Relaxed surfaces of HfY2H7 (P-3m1)

Miller indices refer to the conventional cell with roughly a = 3.5 Å, c = 8.7 Å. A slab's termination, or an adsorbate's site, needn't be the most stable one. Unless it was free, the lattice is the bulk crystal's, which may come from another functional.

A (0001) slab (28 H, 4 Hf and 8 Y atoms), relaxed in r2SCAN:
40
Lattice="3.5429 0 0 0 6.1366 0 0 0 32.6439" pbc="T T F"
H 0 6.11 7.987
H 0 2.188 8.309
H 1.771 4.94 8.428
Y 1.771 0.933 9.002
Y 0 4.158 9.213
H 0 0.055 10.046
H 1.771 3.011 9.951
H 1.771 1.036 11.324
H 0 4.088 11.414
Hf 0 0.029 11.988
Hf 1.771 3.05 11.98
H 0 2.043 12.573
H 1.771 5.125 12.58
H 0 0.002 13.988
H 1.771 3.073 13.967
Y 0 2.05 14.844
Y 1.771 5.114 14.848
H 1.771 1.024 15.482
H 0 4.094 15.477
H 1.771 3.073 16.306
H 0 6.132 16.337
H 0 2.044 17.161
H 1.771 5.111 17.167
Y 1.771 1.018 17.8
Y 0 4.091 17.796
H 1.771 3.067 18.656
H 0 6.132 18.677
H 1.771 1.026 20.071
H 0 4.08 20.064
Hf 0 0.018 20.664
Hf 1.771 3.039 20.656
H 1.771 5.117 21.23
H 0 2.032 21.32
H 1.771 3.013 22.598
H 0 0.057 22.693
Y 1.771 5.047 23.431
Y 0 2.135 23.642
H 0 4.264 24.215
H 1.771 0.881 24.335
H 1.771 3.094 24.656

A (0001) slab (14 H, 2 Hf and 4 Y atoms), relaxed in r2SCAN with the first 9 atoms held:
20
Lattice="3.5429 0 0 -1.7715 3.0683 0 0 0 31.8013" pbc="T T F"
Hf 0 0 11.986
H 0 2.046 12.585
H 0 0 13.976
Y 0 2.046 14.845
H 1.771 1.023 15.479
H 0 0 16.322
H 0 2.046 17.165
Y 1.771 1.023 17.799
H 0 0 18.668
H 0 0 7.856
H 0 2.046 8.774
Y 1.771 1.023 8.95
H 0 0 10.033
H 1.771 1.023 11.33
H 1.771 1.023 20.05
Hf 0 0 20.638
H 0 2.046 21.246
H 0 0 22.688
Y 0 2.046 23.446
H 1.771 1.023 24.394

A (01-11) slab (56 H, 8 Hf and 16 Y atoms), relaxed in r2SCAN:
80
Lattice="7.0859 0 0 -1.7715 9.1987 0 0 0 26.8703" pbc="T T F"
H 0.004 3.94 7.85
H 1.914 5.238 8.015
H 5.192 5.264 8.033
H 3.552 1.752 8.314
H 0 1.649 8.371
H -0.005 8.459 8.551
H 3.563 8.478 8.56
Y 1.703 3.028 8.988
Y 5.388 3.044 8.985
Y 0.029 6.087 8.972
Y 3.533 6.202 9.117
Hf 3.549 0.052 9.424
Hf 0.009 0.035 9.491
H 3.541 3.971 9.479
H 1.736 7.306 9.768
H 5.36 7.274 9.765
H 0.004 3.965 9.878
H 1.774 0.99 9.985
H 5.322 0.996 9.972
H 5.201 5.036 10.308
H 1.868 5.068 10.265
H 0.004 6.15 11.126
H 1.759 2.893 11.223
H 5.332 2.894 11.22
H 3.539 6.205 11.246
H 0.005 0.114 11.434
H 3.543 0.12 11.386
Y 3.547 4.001 11.856
Y 0.001 4.019 11.977
Y 1.752 7.19 12.049
Hf 1.775 1.045 12.093
Hf 5.314 1.05 12.073
Y 5.335 7.178 12.055
H 1.806 5.01 12.639
H 5.282 5 12.649
H 0.001 1.942 12.748
H 3.544 1.953 12.725
H 3.542 8.348 12.706
H 0.001 8.352 12.786
H 0 6.074 13.35
H 3.543 6.195 13.52
H 1.77 1.117 14.145
H 5.314 1.128 14.122
H 3.542 3.917 14.084
H 0.001 3.921 14.164
H 1.737 7.259 14.231
H 5.346 7.269 14.222
Hf 0.001 2.021 14.798
Hf 3.54 2.026 14.777
Y 1.791 5.079 14.821
Y 5.294 5.091 14.815
Y 3.542 8.25 14.893
Y -0.004 8.268 15.014
H 5.309 2.956 15.436
H 1.771 2.951 15.484
H 3.555 0.177 15.647
H 0.004 6.064 15.625
H -0.018 0.177 15.651
H 3.539 6.119 15.744
H 1.675 7.201 16.605
H 5.428 7.233 16.562
H -0.008 2.074 16.899
H 3.54 2.081 16.885
H 3.539 8.304 16.992
H 1.807 4.964 17.102
H 5.269 4.995 17.105
Hf 1.766 3.018 17.446
Hf 5.306 3.035 17.38
H 0.002 8.298 17.391
Y 0.01 6.067 17.753
Y 3.611 0.042 17.882
Y 7.013 0.027 17.885
Y 3.514 6.182 17.898
H -0.02 3.791 18.31
H 3.548 3.81 18.319
H 5.315 1.421 18.5
H 1.763 1.318 18.556
H 5.437 7.005 18.837
H 1.629 7.031 18.855
H 3.539 8.329 19.02

A (01-12) slab (35 H, 5 Hf and 10 Y atoms), relaxed in r2SCAN:
50
Lattice="3.5429 0 0 0 10.6236 0 0 0 27.617" pbc="T T F"
H 0 1.371 7.623
H 0 3.85 8.019
Y 1.771 2.738 8.103
H 1.771 9.808 8.518
H 1.771 4.836 8.796
H 0 6.665 8.87
Hf 0 0.111 9.197
H 1.771 1.143 9.526
Y 1.771 7.785 9.606
H 0 8.998 10.038
H 1.771 3.341 10.18
Y 0 4.735 10.182
H 1.771 5.819 10.762
H 0 0.75 11.062
H 0 7.073 11.12
Hf 1.771 1.873 11.485
H 1.771 8.334 11.656
H 0 2.942 11.812
Y 0 9.488 12.247
H 0 5.105 12.492
H 1.771 0.192 12.602
Y 1.771 6.376 12.86
H 0 7.524 13.344
H 1.771 2.502 13.422
Hf 0 3.545 13.808
H 1.771 8.856 13.808
H 1.771 4.588 14.195
H 0 10.189 14.273
Y 1.771 0.714 14.757
H 1.771 6.898 15.015
H 0 1.984 15.125
Y 0 8.225 15.37
H 0 4.147 15.805
H 1.771 9.379 15.961
Hf 1.771 5.217 16.132
H 0 0.017 16.497
H 0 6.339 16.555
H 1.771 1.271 16.855
Y 0 2.354 17.435
H 1.771 3.748 17.436
H 0 8.715 17.579
Y 1.771 9.928 18.011
H 1.771 5.947 18.091
Hf 0 6.978 18.42
H 0 0.424 18.747
H 1.771 2.253 18.821
H 1.771 7.905 19.099
Y 1.771 4.351 19.514
H 0 3.24 19.598
H 0 5.719 19.994
